Relaxed structures from a DFT study of Ru(CO)4 adsorbed on Ru/Si-terminated CsCl-type RuSi(110)

They can include metastable forms and reference structures, such as a clean host or a free molecule. Learned potentials proposed many of the starting structures, and made any amorphous part.

A slab (C4O4Ru33Si32), relaxed in rev-vdW-DF2 with the first 32 atoms held:
73
Lattice="10.1525 0 0 -3.3842 9.5719 0 0 0 22.5" pbc="T T F"
Ru 0.846 1.196 6
Si 3.384 1.196 6
Ru 5.922 1.196 6
Si 8.46 1.196 6
Si 0 3.59 6
Ru 2.538 3.59 6
Si 5.076 3.59 6
Ru 7.614 3.59 6
Ru -0.846 5.982 6
Si 1.692 5.982 6
Ru 4.23 5.982 6
Si 6.768 5.982 6
Si -1.692 8.375 6
Ru 0.846 8.375 6
Si 3.384 8.375 6
Ru 5.922 8.375 6
Si 0 0 8.072
Ru 2.538 0 8.072
Si 5.076 0 8.072
Ru 7.614 0 8.072
Ru -0.846 2.393 8.072
Si 1.692 2.393 8.072
Ru 4.23 2.393 8.072
Si 6.768 2.393 8.072
Si -1.692 4.786 8.072
Ru 0.846 4.786 8.072
Si 3.384 4.786 8.072
Ru 5.922 4.786 8.072
Ru -2.538 7.179 8.072
Si 0 7.179 8.072
Ru 2.538 7.179 8.072
Si 5.076 7.179 8.072
Ru 0.846 1.197 10.086
Ru 5.922 1.197 10.077
Ru 2.492 3.622 10.116
Ru 7.618 3.594 10.094
Ru 4.23 5.982 10.086
Ru 5.968 8.343 10.116
Ru 0.843 8.371 10.094
Si 3.39 1.206 10.174
Si 8.455 1.188 10.175
Si -0.014 3.567 10.19
Si 5.07 3.582 10.175
Ru -0.846 5.983 10.162
Si 1.709 6.003 10.19
Si 6.752 5.962 10.19
Si -1.678 8.399 10.19
Si 3.391 8.384 10.174
Ru 2.553 0.04 12.118
Ru 7.616 0 12.112
Ru 4.229 2.395 12.112
Ru 9.292 2.355 12.118
Ru 5.891 4.76 12.118
Ru 2.571 7.206 12.118
Si 8.406 4.708 12.208
Si 0.057 7.259 12.209
Si 5.112 0.05 12.322
Si 6.734 2.344 12.322
Si 1.696 2.399 12.257
Ru 0.881 4.763 12.257
Si 3.382 4.781 12.256
Si 5.08 7.184 12.257
Ru 7.581 7.205 12.257
Si 6.765 9.568 12.256
Ru -0.845 5.984 14.189
C 0.905 4.754 14.319
C 7.565 7.225 14.319
O 1.532 4.32 15.211
O 6.947 7.672 15.211
C -1.684 4.797 15.446
C -0.012 7.162 15.458
O 7.971 4.093 16.208
O 0.481 7.858 16.229

A slab (C4O4Ru33Si32), relaxed in rev-vdW-DF2 with the first 32 atoms held:
73
Lattice="10.1525 0 0 -3.3842 9.5719 0 0 0 22.5" pbc="T T F"
Ru 0.846 1.196 6
Si 3.384 1.196 6
Ru 5.922 1.196 6
Si 8.46 1.196 6
Si 0 3.59 6
Ru 2.538 3.59 6
Si 5.076 3.59 6
Ru 7.614 3.59 6
Ru -0.846 5.982 6
Si 1.692 5.982 6
Ru 4.23 5.982 6
Si 6.768 5.982 6
Si -1.692 8.375 6
Ru 0.846 8.375 6
Si 3.384 8.375 6
Ru 5.922 8.375 6
Si 0 0 8.072
Ru 2.538 0 8.072
Si 5.076 0 8.072
Ru 7.614 0 8.072
Ru -0.846 2.393 8.072
Si 1.692 2.393 8.072
Ru 4.23 2.393 8.072
Si 6.768 2.393 8.072
Si -1.692 4.786 8.072
Ru 0.846 4.786 8.072
Si 3.384 4.786 8.072
Ru 5.922 4.786 8.072
Ru -2.538 7.179 8.072
Si 0 7.179 8.072
Ru 2.538 7.179 8.072
Si 5.076 7.179 8.072
Ru 0.806 1.227 10.136
Ru 5.927 1.204 10.075
Ru 2.495 3.618 10.138
Ru 4.227 5.98 10.076
Ru 0.841 8.368 10.075
Ru 5.924 8.379 10.076
Si 3.396 1.188 10.178
Si 8.451 1.179 10.186
Si 0.003 3.587 10.172
Si 5.072 3.585 10.168
Ru 7.669 3.561 10.169
Ru -0.802 5.94 10.169
Si 1.705 5.997 10.187
Si 6.751 5.994 10.173
Si -1.689 8.38 10.168
Si 3.384 8.375 10.154
Ru 4.254 2.382 12.116
Ru 5.873 4.79 12.107
Ru 2.553 7.206 12.106
Ru 7.594 7.224 12.107
Ru 4.209 9.549 12.106
Ru -0.828 9.553 12.116
Si 1.769 2.34 12.232
Si 6.759 2.35 12.223
Si 3.407 4.795 12.242
Si 8.348 4.864 12.227
Si 0.036 7.202 12.224
Si 6.768 9.546 12.241
Si 5.066 0.007 12.313
Si 5.086 7.172 12.299
Ru -0.776 2.333 12.359
Ru 0.922 4.742 12.361
C -0.587 2.091 14.272
C 1.208 4.664 14.275
Ru -1.07 4.338 14.36
O -0.364 1.563 15.294
C 7.507 3.807 15.281
O 1.776 4.651 15.299
C -1.132 5.997 15.287
O 6.567 3.493 15.868
O -1.179 6.984 15.877
